Relaxed structures: amorphous SiO2/HfO2 with an oxide layer of 75% Nb and 25% P

Each slab has the added oxide between SiO2 below and HfO2 above. Learned potentials melted, quenched and relaxed it. DFT then relaxed only its middle, for up to 12 steps.

A slab (Hf24Nb6O116P2Si24), relaxed in r2SCAN:
172
Lattice="10.5 0 0 0 10.5 0 0 0 30" pbc="T T F"
O 6.931 1.698 5.196
O 6.355 4.455 5.425
O 7.755 9.486 5.42
O 8.863 3.273 5.545
O 6.727 7.056 5.695
Si 7.271 3.165 5.84
O 9.401 7.14 5.783
Si 6.895 0.259 5.997
O 0.881 2.665 6.033
O 5.298 10.439 6
O 4.234 6.1 6.11
Si 8.002 7.991 6.082
Si 5.842 5.8 6.241
O 1.516 6.285 6.248
O 3.029 1.208 6.618
O 3.01 3.944 6.64
Si 10.006 3.238 6.682
Si 2.876 5.554 6.834
Si 10.464 6.344 6.789
Si 2.219 2.569 6.952
O 10.113 4.796 7.128
Si 4.367 0.51 7.203
O 7.133 3.147 7.453
O 7.339 0.576 7.556
O 8.03 8.326 7.666
O 6.109 5.636 7.828
O 9.803 2.257 8
O 5.075 1.674 8.106
O 10.271 7.116 8.213
O 4.183 9.731 8.165
Si 6.678 1.872 8.323
O 2.779 5.827 8.433
O 1.797 2.549 8.532
Si 8.895 7.682 8.871
Si 0.366 2.881 9.187
Si 6.265 6.331 9.268
O 5.288 7.615 9.314
O 0.569 4.498 9.453
O 7.86 6.588 9.505
Si 4.412 8.96 9.544
O 7.21 1.857 9.829
Si 1.855 5.431 9.767
O 2.933 8.735 10.144
O 9.214 8.711 10.073
O 5.825 5.299 10.431
O 1.326 6.78 10.516
O 0.093 2.273 10.627
O 5.189 9.858 10.622
O 2.761 4.704 10.944
Si 2.275 7.842 11.292
Si 7.161 1.89 11.445
Si 8.709 8.413 11.587
O 7.11 8.468 11.743
O 6.083 3.028 11.794
Si 6.127 4.626 11.855
O 3.449 6.979 12.031
Si 5.989 9.628 12.008
O 8.536 2.333 12.113
Si 10.069 2.827 12.075
O 9.285 7.01 12.08
O 6.742 0.544 12.188
O 9.975 4.454 12.177
Si 3.263 5.403 12.325
O 1.522 8.668 12.447
O 9.309 9.688 12.453
O 7.441 5.187 12.563
O 4.746 4.807 12.754
Si 9.011 5.592 12.831
O 0.448 2.187 13.229
O 5.131 9.243 13.287
O 2.474 5.142 13.697
P 9.351 9.933 13.983
O 3.259 2.465 14.132
Si 1.556 8.864 14.069
O 8.638 0.714 14.327
O 0.387 10.085 14.316
O 9.324 5.809 14.377
O 2.846 9.65 14.587
Nb 4.421 3.79 14.734
O 8.819 8.725 14.711
O 1.039 7.546 14.844
Hf 1.443 1.909 14.942
O 5.497 5.574 15.096
O 5.96 2.922 15.215
Nb 4.756 9.505 15.234
O 5.901 0.363 15.384
Hf 1.894 5.646 15.6
Hf 7.531 1.739 15.72
O 0.94 3.692 15.672
O 5.781 7.932 15.74
O 3.512 6.948 15.824
Hf 9.393 7.086 15.928
O 3.426 4.338 16.148
P 5.01 6.614 16.081
O 10.406 1.356 16.36
O 2.639 1.302 16.515
O 8.415 3.291 16.691
O 7.942 6.09 16.756
O 0.382 6.112 16.904
O 4.07 9.564 17.037
O 7.943 0.533 17.17
Hf 10.385 3.186 17.431
O 5.216 6.213 17.54
O 9.108 8.571 17.489
O 1.08 9.878 17.82
Nb 9.639 10.47 17.761
Nb 2.775 0.134 17.927
Nb 7.681 4.84 18.171
O 1.493 4.053 18.413
O 9.454 4.574 18.719
O 10.017 1.711 18.813
O 6.5 3.509 18.818
O 2.509 6.92 18.828
O 6.215 8.388 18.985
Hf 0.782 5.955 19.114
O 2.494 1.635 19.171
O 7.408 6.173 19.434
Hf 4.325 6.651 19.419
Nb 8.218 8.028 19.42
O 8.957 10.065 19.533
O 6.074 0.684 19.848
O 9.831 7.223 19.757
O 3.656 9.949 19.796
O 4.107 4.82 19.964
Hf 2.485 3.643 20.193
Hf 6.095 2.45 20.476
Hf 5.685 9.355 20.563
O 1.313 5.101 20.747
Hf 9.752 1.122 20.765
Hf 2.431 0.577 20.932
O 0.712 10.232 20.936
O 4.487 7.8 21.09
O 7.626 8.529 21.116
O 0.976 2.315 21.164
O 7.979 2.309 21.163
O 4.109 2.397 21.168
O 2.576 1.185 22.844
O 6.079 1.186 22.843
O 9.574 1.179 22.841
O 2.57 6.434 22.842
O 6.077 6.436 22.839
O 9.579 6.429 22.84
O 2.577 3.71 23.032
O 6.076 3.712 23.03
O 9.576 3.705 23.036
O 2.576 8.96 23.033
O 6.076 8.962 23.031
O 9.578 8.957 23.032
Hf 0.826 2.591 23.325
Hf 4.326 2.595 23.325
Hf 7.825 2.592 23.326
Hf 0.826 7.84 23.326
Hf 4.324 7.846 23.322
Hf 7.825 7.843 23.32
Hf 2.576 5.178 24.424
Hf 6.076 5.179 24.421
Hf 9.576 5.177 24.424
Hf 2.576 10.427 24.425
Hf 6.077 10.428 24.424
Hf 9.576 10.425 24.424
O 0.824 1.217 24.796
O 4.326 1.22 24.795
O 7.827 1.219 24.8
O 0.823 6.467 24.8
O 4.324 6.47 24.792
O 7.825 6.47 24.792
O 7.825 9.277 24.847
O 0.827 4.026 24.851
O 4.327 4.029 24.85
O 7.823 4.029 24.851
O 0.827 9.276 24.852
O 4.327 9.278 24.852

A slab (Hf24Nb6O116P2Si24), relaxed in r2SCAN:
172
Lattice="10.5 0 0 0 10.5 0 0 0 30" pbc="T T F"
O 0.493 5.216 5.199
O 2.573 7.153 5.387
O 10.473 7.84 5.642
O 10.097 2.412 5.803
Si 1.056 6.641 5.825
O 5.292 7.533 5.907
O 3.752 9.564 5.939
O 7.954 8.522 6.052
Si 0.107 3.94 6.191
Si 3.743 7.962 6.239
O 7.368 5.939 6.267
O 5.491 1.182 6.406
Si 6.806 7.455 6.522
O 10.063 10.273 6.529
Si 9.496 8.738 6.594
O 2.925 1.389 6.678
Si 4.159 0.345 6.831
O 8.011 1.134 6.939
Si 9.605 1.288 6.911
O 1.523 3.655 6.895
O 6.892 3.44 7.059
O 9.396 4.462 7.129
Si 6.64 1.864 7.337
Si 7.82 4.749 7.292
O 1.114 6.364 7.417
Si 2.595 2.684 7.569
O 3.295 7.754 7.804
O 3.906 3.559 7.888
O 6.683 7.696 8.134
O 9.544 8.254 8.156
O 10.08 1.79 8.405
O 5.128 5.672 8.356
O 4.412 10.347 8.368
Si 2.109 6.927 8.549
O 7.615 5.301 8.811
O 6.284 1.548 8.902
O 2.072 2.208 9.005
Si 4.027 4.717 9.009
Si 6.416 6.373 9.019
O 2.722 5.601 9.282
Si 5.386 0.369 9.546
Si 0.55 2.253 9.571
O 1.179 7.754 9.557
Si 10.074 8.06 9.694
O 0.349 3.836 9.882
O 6.226 9.602 10.078
O 4.802 4.215 10.36
O 6.027 7.036 10.485
O 10.052 9.476 10.458
O 9.206 6.968 10.631
O 4.629 1.056 10.796
O 0.113 1.479 10.909
Si 5.966 8.498 11.241
Si 0.69 4.426 11.317
O 1.242 5.923 11.403
Si 0.003 0.011 11.62
Si 5.485 4.379 11.833
O 6.92 5.183 11.997
O 1.885 3.612 12.081
O 9.713 4.507 12.06
O 4.618 8.897 12.059
Si 5.322 1.346 12.241
O 1.494 10.343 12.209
O 6.768 0.626 12.284
Nb 8.689 6.023 12.324
O 7.286 8.552 12.28
O 5.679 2.902 12.436
O 2.143 7.997 12.572
O 4.253 5.007 12.704
O 9.281 10.401 12.711
Si 1.247 6.741 12.806
Si 7.721 10.019 12.972
Nb 3.045 9.596 13.142
Si 2.846 4.377 13.158
O 10.193 7.012 13.155
O 4.234 0.843 13.329
O 2.039 5.662 13.831
O 8.488 5.477 14.264
O 2.937 3.392 14.434
O 7.31 10.019 14.531
O 2.186 0.372 14.611
O 3.36 8.637 14.691
Nb 3.226 1.608 15.393
O 0.2 4.956 15.48
P 9.2 5.213 15.622
O 4.848 1.031 15.952
Hf 2.19 4.774 16.094
O 8.556 4.021 16.311
O 4.361 4.411 16.315
Nb 6.66 10.487 16.269
O 5.373 8.861 16.42
O 7.54 1.594 16.521
O 8.991 6.49 16.492
Nb 3.634 8.428 16.626
O 2.708 6.641 16.668
O 2.276 2.593 16.76
O 6.388 5.854 16.901
O 2.715 9.946 17.135
O 7.838 9.397 17.171
P 5.369 4.805 17.373
Hf 8.132 2.848 17.959
O 6.149 3.626 18.012
O 1.609 4.755 17.981
Nb 7.834 6.681 18.094
O 5.964 0.316 18.545
O 4.587 5.46 18.541
O 10.09 3.236 18.635
O 3.788 7.986 18.594
O 0.821 0.883 18.933
O 8.458 1.06 18.908
Hf 1.793 2.772 18.86
O 6.501 7.816 18.906
O 9.032 7.851 18.95
Hf 2.444 6.337 19.013
O 1.311 8.072 18.981
O 8.29 5.18 19.061
Hf 7.59 9.686 19.189
Hf 2.292 9.97 19.194
O 3.304 1.367 19.262
O 2.997 3.991 19.931
Hf 4.995 0.863 20.225
Hf 9.88 1.152 20.38
Hf 9.813 4.28 20.409
Hf 4.961 7.9 20.357
Hf 10.386 8.141 20.407
Hf 4.798 4.554 20.478
O 3.781 9.682 20.518
O 0.552 6.138 20.622
O 9.043 9.76 20.606
O 3.518 6.452 20.677
O 5.689 2.741 20.763
O 0.797 2.805 20.816
O 8.637 2.81 20.793
O 6.272 9.678 20.846
O 6.07 6.173 20.912
O 1.037 9.76 20.895
O 4.94 0.988 22.516
O 10.191 0.985 22.512
O 4.94 4.492 22.518
O 10.192 4.486 22.508
O 4.94 7.988 22.518
O 10.189 7.985 22.509
O 2.22 0.984 22.715
O 7.47 0.984 22.702
O 2.221 4.483 22.712
O 7.471 4.484 22.703
O 2.221 7.986 22.713
O 7.467 7.982 22.71
Hf 1.108 2.734 22.997
Hf 6.355 2.734 22.993
Hf 1.108 6.234 22.994
Hf 6.353 6.232 23.001
Hf 1.107 9.733 22.997
Hf 6.355 9.734 22.996
Hf 3.694 0.984 24.103
Hf 8.941 0.982 24.094
Hf 3.693 4.484 24.104
Hf 8.943 4.482 24.093
Hf 3.693 7.984 24.105
Hf 8.944 7.981 24.095
O 2.548 2.735 24.529
O 4.99 2.737 24.47
O 7.797 2.732 24.517
O 10.239 2.737 24.468
O 2.547 6.235 24.524
O 4.99 6.235 24.48
O 7.798 6.23 24.523
O 10.239 6.232 24.465
O 2.549 9.735 24.528
O 4.992 9.737 24.474
O 7.799 9.735 24.517
O 10.24 9.73 24.468

A slab (Hf24Nb6O116P2Si24), relaxed in r2SCAN:
172
Lattice="10.5 0 0 0 10.5 0 0 0 30" pbc="T T F"
O 1.396 0.926 5.262
O 4.021 1.155 5.304
O 2.792 8.955 5.309
O 6.609 2.054 5.458
O 0.823 3.657 5.568
Si 2.76 0.124 5.722
O 9.337 1.757 5.71
O 4.731 3.863 5.832
O 4.261 6.503 5.759
Si 0.438 2.083 5.952
Si 5.057 2.26 5.99
Si 2.963 7.455 6.14
O 1.676 6.366 6.157
O 9.622 5.495 6.369
Si 7.914 2.068 6.463
Si 0.707 5.04 6.506
Si 5.08 5.308 6.557
O 6.716 5.609 6.57
Si 8.201 5.135 7.139
O 8.079 3.522 7.167
O 2.84 0.066 7.342
O 0.707 1.94 7.534
O 5.08 1.998 7.603
O 3.342 8.028 7.617
O 7.493 1.018 7.653
O 5.368 9.921 7.916
O 1.086 4.467 8.018
O 4.499 5.243 8.087
Si 3.788 9.513 8.11
Si 6.01 0.874 8.332
O 8.447 5.785 8.596
Si 0.792 3.009 8.737
O 2.205 2.784 9.463
O 10.065 2.563 9.697
Si 4.174 5.421 9.655
O 3.332 9.863 9.657
O 9.52 10.299 9.772
O 6.083 0.831 9.932
O 2.654 5.943 9.93
Si 9.095 6.029 10.08
O 5.18 6.564 10.237
O 9.3 7.634 10.272
O 4.323 3.975 10.429
O 0.07 5.399 10.382
Si 10.157 1.132 10.467
O 1.17 0.644 10.659
Si 3.013 3.068 10.827
Si 9.153 9.117 10.842
Si 2.649 0.098 10.945
O 8.043 5.366 11.114
Si 1.54 5.584 11.072
O 7.606 9.4 11.121
Si 6.276 10.258 11.122
O 5.215 9.062 11.293
O 3.386 1.547 11.382
Si 5.232 7.455 11.598
O 2.04 4.121 11.678
O 9.438 1.386 11.902
O 1.434 6.86 12.096
O 2.495 9.437 12.093
O 9.929 9.384 12.269
O 6.301 0.814 12.376
O 6.486 6.957 12.474
O 3.91 7.196 12.457
Si 7.426 5.63 12.589
Si 2.502 7.932 12.72
Si 9.688 0.296 13.097
O 6.572 4.335 13.145
O 8.594 5.977 13.624
P 6.757 0.568 13.834
O 8.221 0.08 13.851
O 0.264 0.807 14.13
O 2.36 8.057 14.351
O 5.874 9.981 14.388
O 6.73 1.961 14.483
Si 6.558 3.638 14.621
O 1.279 3.507 15.174
O 0.187 6.086 15.226
O 4.677 7.713 15.262
O 5.159 3.694 15.428
O 7.752 4.301 15.472
Nb 8.912 5.894 15.551
P 3.174 7.661 15.646
Nb 0.495 1.927 15.815
O 7.811 7.486 15.851
O 9.131 1.856 16.008
Nb 6.324 8.628 16.025
O 2.745 6.293 16.127
O 1.534 0.653 16.595
Hf 1.225 4.893 16.643
O 7.024 10.25 16.566
O 2.92 8.715 16.711
O 4.173 1.165 16.821
Nb 4.597 2.867 17.103
O 9.634 5.176 17.244
Hf 8.053 1.199 17.511
O 0.432 3.072 17.521
O 3.013 3.855 17.461
O 6.513 2.863 17.728
O 5.72 8.178 17.674
O 9.438 10.242 17.966
Hf 2.757 10.343 17.962
O 0.374 7.536 18.688
O 1.212 5.125 18.951
O 7.229 0.259 19.12
O 2.519 1.49 19.081
Hf 9.809 4.051 19.056
O 4.974 5.231 19.131
O 4.557 2.804 19.216
O 7.881 5.077 19.218
O 4.479 10.186 19.158
O 8.583 2.41 19.273
Nb 9.964 9 19.277
O 1.238 9.897 19.311
O 8.091 8.176 19.354
Hf 6.172 9.093 19.456
Hf 2.485 3.531 19.586
Nb 6.291 3.94 19.573
O 0.594 2.847 20.179
O 2.867 7.477 20.351
Hf 1.089 6.552 20.505
Hf 1.265 0.976 20.706
Hf 4.383 1.167 20.697
Hf 4.413 6.358 20.735
Hf 8.119 6.576 20.692
O 6.077 7.539 20.722
Hf 7.895 1.138 20.754
O 6.328 2.461 20.852
O 9.792 5.181 20.919
O 9.746 0.07 20.956
O 9.928 7.739 21.003
O 2.789 5.023 21.095
O 6.37 5.05 21.221
O 6.262 10.327 21.238
O 2.901 2.41 21.273
O 2.892 10.355 21.28
O 1.065 0.988 22.82
O 4.574 0.988 22.822
O 8.064 0.989 22.823
O 1.069 6.239 22.819
O 4.573 6.237 22.821
O 8.067 6.239 22.821
O 1.069 3.708 23.009
O 4.571 3.707 23.011
O 8.073 3.709 23.013
O 1.065 8.96 23.023
O 4.568 8.959 23.02
O 8.063 8.958 23.021
Hf 2.82 4.822 23.297
Hf 6.321 4.825 23.297
Hf 9.82 4.823 23.299
Hf 2.816 10.07 23.304
Hf 6.316 10.075 23.309
Hf 9.813 10.072 23.306
Hf 1.067 2.236 24.403
Hf 4.569 2.236 24.404
Hf 8.069 2.237 24.406
Hf 1.065 7.482 24.409
Hf 4.567 7.483 24.409
Hf 8.063 7.483 24.41
O 2.817 0.936 24.776
O 6.317 0.94 24.785
O 9.814 0.937 24.779
O 2.818 3.378 24.822
O 6.319 3.383 24.824
O 9.821 3.381 24.828
O 2.816 6.183 24.775
O 6.318 6.185 24.779
O 9.817 6.185 24.777
O 2.817 8.626 24.832
O 6.314 8.63 24.838
O 9.813 8.627 24.833

A slab (Hf24Nb6O116P2Si24), relaxed in r2SCAN:
172
Lattice="10.5 0 0 0 10.5 0 0 0 30" pbc="T T F"
O 1.267 0.123 5.286
O 0.49 7.967 5.39
O 6.557 0.323 5.48
O 2.345 2.781 5.458
O 9.202 10.196 5.527
O 3.813 0.568 5.598
O 9.549 5.747 5.778
Si 2.338 1.19 5.915
O 1.743 5.409 5.943
O 5.148 8.707 5.887
Si 0.176 9.542 5.858
O 7.135 4.186 6.104
Si 5.132 10.328 6.143
O 4.388 4.452 6.171
Si 0.481 6.482 6.176
O 7.004 6.656 6.199
Si 2.765 4.144 6.313
Si 7.849 10.387 6.411
Si 8.097 5.47 6.479
Si 6.256 7.944 6.818
Si 5.749 4.013 6.994
O 7.51 8.94 7.082
O 1.971 1.234 7.499
O 5.652 2.505 7.548
O 0.181 9.492 7.472
O 7.8 0.941 7.673
O 0.517 6.892 7.75
O 5.297 0.058 7.769
O 2.685 3.723 7.883
O 8.501 5.274 8.055
O 5.387 7.601 8.149
Si 6.307 1.23 8.32
O 5.978 4.854 8.385
Si 0.326 8.301 8.54
Si 2.272 2.344 8.628
Si 7.387 5.013 9.184
O 9.383 8.232 9.383
O 0.899 2.406 9.496
O 1.555 8.678 9.543
O 3.415 1.999 9.717
Si 5.435 7.16 9.668
O 4.201 6.167 9.802
O 6.262 1.214 9.914
O 7.103 6.513 9.957
O 7.805 3.766 10.084
O 5.317 8.396 10.636
O 1.616 5.908 10.728
Si 8.599 7.585 10.664
O 0.79 0.179 11.042
Si 0.682 1.804 11.002
Si 3.211 5.735 11.016
Si 1.661 9.303 11.07
Si 3.382 2.627 11.244
O 3.584 4.196 11.191
O 9.626 6.457 11.185
Si 6.022 1.276 11.525
O 9.767 2.424 11.458
Si 8.352 3.184 11.542
O 3.2 9.553 11.607
O 7.825 8.398 11.734
Si 0.621 6.602 11.826
O 1.94 2.304 11.907
O 4.66 2.005 11.966
O 0.935 8.194 11.999
Si 4.725 9.056 11.993
O 7.277 2.106 12.085
O 3.557 6.684 12.231
O 5.837 10.306 12.208
O 8.367 4.569 12.373
O 0.685 5.862 13.25
O 5.864 5.221 13.358
O 5.08 8.275 13.365
Nb 7.338 8.927 13.848
O 8.706 9.93 13.845
Nb 7.557 5.202 13.962
Hf 4.319 6.393 14.109
O 3.059 4.836 14.167
O 7.945 6.992 14.201
O 8.421 3.285 14.434
Si 1.668 5.564 14.53
O 2.344 7.06 14.961
O 6.495 9.588 15.365
O 0.769 4.708 15.56
P 7.813 3.075 15.816
O 7.083 4.501 15.862
O 5.373 6.376 15.857
O 0.261 1.438 16.016
O 6.834 1.957 15.983
O 0.7 9.204 16.599
Hf 2.428 8.271 16.691
Nb 0.659 3.174 16.788
O 8.886 3.135 16.889
O 3.808 9.546 17.014
O 8.495 10.204 17
O 2.375 2.905 17.148
Hf 6.54 0.171 17.169
Nb 10.216 0.104 17.324
O 4.707 3.861 17.297
Nb 5.78 5.254 17.343
O 3.197 6.549 17.43
O 8.215 6.768 18.121
O 10.459 1.783 18.423
O 0.204 4.169 18.353
O 5.005 1.185 18.452
O 7.13 4.348 18.54
O 6.139 9.28 18.507
O 7.58 1.48 18.764
O 0.268 6.793 18.819
O 2.228 8.419 18.806
Hf 3.574 2.823 18.863
O 2.539 1.069 19.041
Hf 8.797 3.115 19.076
O 5.122 5.805 19.097
Hf 3.804 9.944 19.091
P 9.245 6.659 19.186
O 2.728 4.756 19.291
Nb 3.251 6.625 19.264
O 0.017 10.038 19.258
O 9.225 5.295 20.001
O 4.385 7.975 20.003
O 9.191 7.833 20.229
Hf 0.92 1.263 20.298
Hf 6.24 1.331 20.308
O 5.013 3.149 20.259
Hf 0.855 4.608 20.283
Hf 0.698 8.412 20.297
Hf 6.345 4.756 20.41
Hf 6.385 8.547 20.384
O 10.143 2.927 20.616
O 2.133 2.945 20.734
O 4.951 10.292 20.678
O 7.505 3.09 20.842
O 1.901 6.624 20.807
O 6.966 6.625 20.886
O 1.953 9.999 20.919
O 7.461 10.165 20.909
O 0.886 1.34 22.513
O 6.133 1.346 22.518
O 0.878 4.844 22.517
O 6.13 4.84 22.503
O 0.879 8.335 22.519
O 6.133 8.336 22.512
O 3.41 1.339 22.712
O 8.659 1.343 22.706
O 3.404 4.84 22.705
O 8.657 4.843 22.716
O 3.407 8.338 22.706
O 8.658 8.344 22.719
Hf 2.294 3.089 22.996
Hf 7.543 3.093 22.997
Hf 2.289 6.59 23
Hf 7.545 6.592 22.997
Hf 2.295 10.089 22.998
Hf 7.546 10.093 23.002
Hf 4.878 1.34 24.101
Hf 10.13 1.342 24.096
Hf 4.88 4.839 24.088
Hf 10.128 4.841 24.104
Hf 4.879 8.337 24.094
Hf 10.13 8.341 24.106
O 0.923 3.093 24.468
O 3.732 3.091 24.522
O 6.173 3.096 24.469
O 8.981 3.09 24.526
O 0.922 6.592 24.478
O 3.731 6.59 24.521
O 6.171 6.586 24.465
O 8.98 6.593 24.531
O 0.923 10.091 24.469
O 3.732 10.088 24.525
O 6.172 10.089 24.47
O 8.983 10.098 24.53

A slab (Hf24Nb6O116P2Si24), relaxed in r2SCAN:
172
Lattice="10.5 0 0 0 10.5 0 0 0 30" pbc="T T F"
O 7.506 3.908 5.162
O 10.264 2.8 5.439
O 5.923 6.235 5.352
Si 8.931 3.667 5.948
Si 6.281 4.722 5.923
O 4.933 3.802 5.995
O 3.517 6.931 5.981
O 5.306 8.948 5.994
O 1.143 0.468 6.07
O 2.437 2.69 6.076
Si 5.055 7.336 6.217
O 4.754 1.205 6.287
O 9.44 5.187 6.258
Si 0.943 2.064 6.355
O 1.452 8.335 6.476
Si 3.985 2.627 6.624
O 1.377 5.684 6.801
Si 2.263 7.018 6.984
Si 4.836 10.209 6.952
Si 1.723 9.815 7.054
O 8.547 2.899 7.331
O 6.855 5.044 7.412
O 3.308 9.922 7.38
Si 10.419 5.594 7.479
O 5.298 7.05 7.805
O 0.447 2.175 7.924
O 3.798 2.827 8.229
O 10.167 6.987 8.256
O 5.816 10.239 8.258
Si 6.586 6.3 8.397
Si 9.658 3 8.509
O 7.691 7.498 8.462
O 1.031 9.946 8.476
O 2.628 7.058 8.564
O 10.247 4.505 8.662
Si 9.073 7.479 9.323
Si 3.782 2.092 9.714
Si 6.115 0.042 9.834
O 6.247 5.626 9.813
O 2.634 0.961 9.912
O 8.957 2.77 9.935
O 9.351 8.906 9.965
Si 1.459 10.349 9.952
O 5.218 1.393 10.108
Si 2.414 7.38 10.13
O 7.675 0.275 10.34
O 9.146 6.441 10.546
O 2 8.917 10.524
O 0.1 0.478 10.616
O 5.607 9.229 10.626
O 1.328 6.336 10.715
O 3.445 3.229 10.836
O 3.881 7.129 10.766
Si 9.15 10.234 10.854
Si 8.879 3.501 11.415
Si 6.368 5.483 11.416
Si 10.427 5.964 11.46
Si 4.977 8.044 11.526
O 10.25 4.353 11.63
O 7.658 4.555 11.674
O 6.176 7.019 11.981
O 5.175 4.659 12.141
Si 3.959 3.654 12.297
O 8.674 2.274 12.415
O 9.234 10.006 12.501
O 4.149 8.801 12.679
O 10.378 6.745 12.843
O 4.424 2.276 13.063
O 1.56 9.862 13.072
O 2.853 4.36 13.274
O 6.234 0.661 13.612
Si 0.02 9.943 13.645
Si 2.998 9.319 13.667
P 4.907 1.217 14.08
Hf 8.255 1.274 14.051
O 3.759 0.212 14.244
O 10.239 0.88 14.37
O 0.811 4.992 14.582
O 10.137 8.714 14.588
P 2.104 4.233 14.661
O 1.802 2.728 14.795
Nb 10.296 6.777 14.803
O 2.727 8.226 14.776
O 7.675 2.961 14.926
O 8.752 6.219 15.252
O 5.051 1.891 15.46
O 8.039 0.094 15.787
O 2.961 4.725 15.807
O 1.411 10.209 16.085
Nb 1.279 1.503 16.272
Nb 6.392 3.093 16.266
O 5.464 4.597 16.645
O 0.786 7.02 16.559
Hf 2.243 8.472 16.743
O 6.553 8.292 16.918
O 3.895 7.331 17.247
O 3.751 9.919 17.226
Nb 7.932 9.529 17.283
O 10.281 1.792 17.381
O 2.603 1.935 17.381
O 9.305 8.365 17.622
O 7.194 2.465 17.721
Hf 3.773 5.347 17.652
Nb 5.042 8.932 17.977
O 6.329 10.37 18.285
Hf 0.025 6.939 18.595
O 1.697 8.343 18.727
O 1.709 5.672 18.768
O 3.456 3.864 18.94
O 9.036 5.622 18.89
O 8.72 0.053 18.988
O 1.443 0.341 18.994
O 5.222 5.668 19.128
Nb 10.301 1.41 19.292
O 5.036 1.98 19.506
Hf 6.989 1.524 19.598
Hf 3.03 1.739 19.557
O 4.42 8.507 19.691
O 1.118 2.746 19.772
O 9.013 2.661 19.791
O 7.123 8.143 20.083
O 10.261 8.147 20.312
Hf 1.558 9.428 20.415
Hf 4.968 3.951 20.514
Hf 1.893 4.557 20.457
Hf 8.588 4.591 20.462
O 6.874 3.293 20.59
Hf 5.488 7.061 20.566
Hf 8.581 9.227 20.748
O 3.099 0.188 20.911
O 10.395 0.178 20.971
O 10.496 5.142 21.045
O 7.172 0.235 21.084
O 3.618 5.674 21.065
O 6.916 5.674 21.096
O 3.273 3.076 21.151
O 1.695 1.853 22.684
O 5.196 1.857 22.684
O 8.696 1.851 22.686
O 1.694 7.1 22.668
O 5.192 7.104 22.668
O 8.698 7.1 22.672
O 1.695 4.571 22.869
O 5.197 4.575 22.871
O 8.699 4.571 22.867
O 1.694 9.825 22.876
O 5.197 9.829 22.879
O 8.694 9.825 22.875
Hf 3.445 5.686 23.15
Hf 6.949 5.687 23.148
Hf 3.445 0.439 23.166
Hf 6.947 0.441 23.169
Hf 10.445 0.439 23.167
Hf 10.447 5.687 23.15
Hf 1.696 3.102 24.267
Hf 5.197 3.105 24.266
Hf 8.698 3.105 24.266
Hf 1.694 8.346 24.257
Hf 5.195 8.347 24.257
Hf 8.695 8.348 24.259
O 3.447 1.805 24.642
O 6.947 1.807 24.643
O 10.449 1.805 24.643
O 3.444 7.05 24.625
O 6.944 7.052 24.621
O 10.448 7.051 24.627
O 3.445 4.248 24.683
O 6.949 4.25 24.681
O 10.446 4.249 24.685
O 3.443 9.491 24.687
O 6.946 9.493 24.69
O 10.443 9.493 24.689
